Relaxed crystal structures

BaPtTeO6 (P312), relaxed in r2SCAN:
{"group": "P312", "cell": {"a": 5.255, "c": 5.831}, "sites": [["Ba", "1a", 0, 0, 0], ["Pt", "1d", "1/3", "2/3", 0.5], ["Te", "1f", "2/3", "1/3", 0.5], ["O", "6l", 0.3773, 0.01, 0.6865]]}

Te2Se (P63mc), relaxed in r2SCAN:
{"group": "P6_3mc", "cell": {"a": 4.095, "c": 13.198}, "sites": [["Te", "2a", 0, 0, 0], ["Te", "2b", "1/3", "2/3", 0.1415], ["Se", "2b", "1/3", "2/3", 0.7624]]}

SbTeCl (P3m1), relaxed in r2SCAN:
{"group": "P3m1", "cell": {"a": 4.175, "c": 6.484}, "sites": [["Sb", "1a", 0, 0, 0], ["Te", "1b", "1/3", "2/3", 0.2642], ["Cl", "1c", "2/3", "1/3", 0.7431]]}

TeSe5 (C2), relaxed in r2SCAN:
{"group": "C2", "cell": {"a": 7.926, "b": 4.454, "c": 10.283, "beta": 90.73}, "sites": [["Te", "2a", 0, 0, 0], ["Se", "2b", 0, 0.9576, 0.5], ["Se", "4c", 0.1092, 0.6339, 0.3388], ["Se", "4c", 0.1088, 0.6346, 0.8241]]}

KTeCl5 (Cc), relaxed in r2SCAN:
{"group": "Cc", "cell": {"a": 11.078, "b": 7.508, "c": 10.934, "beta": 105.27}, "sites": [["K", "4a", 0, 0.0297, 0], ["Te", "4a", -0.0267, 0.4609, 0.742], ["Cl", "4a", 0.0646, 0.4078, 0.5757], ["Cl", "4a", 0.0786, 0.2383, 0.2758], ["Cl", "4a", 0.1649, 0.3116, 0.8786], ["Cl", "4a", 0.2991, 0.1002, 0.5743], ["Cl", "4a", 0.3741, 0.3424, 0.2044]]}

TlTeI3 (P1), relaxed in r2SCAN:
{"group": "P1", "cell": {"a": 7.389, "b": 8.228, "c": 8.348, "alpha": 62.62, "beta": 77.6, "gamma": 83.81}, "sites": [["Tl", "1a", 0, 0, 0], ["Tl", "1a", 0.4712, 0.3579, 0.3958], ["Te", "1a", 0.7076, 0.7436, 0.7068], ["Te", "1a", 0.8294, 0.4187, 0.6374], ["I", "1a", 0.0505, 0.1422, 0.5247], ["I", "1a", 0.1321, 0.6815, 0.4386], ["I", "1a", 0.3494, 0.6476, 0.8954], ["I", "1a", 0.51, 0.157, 0.8493], ["I", "1a", 0.5963, 0.946, 0.349], ["I", "1a", 0.8694, 0.5798, 0.0562]]}

GeTeO5 (P21), relaxed in r2SCAN:
{"group": "P2_1", "cell": {"a": 5.263, "b": 4.905, "c": 7.483, "beta": 92.76}, "sites": [["Ge", "2a", -0.0029, 0.144, 0.3675], ["Te", "2a", 0.252, 0.381, 0.0018], ["O", "2a", 0.0551, 0.6916, 0.0764], ["O", "2a", 0.8632, 0.409, 0.4848], ["O", "2a", 0.2604, 0.5129, 0.7629], ["O", "2a", 0.2502, 0.2512, 0.2407], ["O", "2a", 0.4423, 0.0698, 0.9263]]}
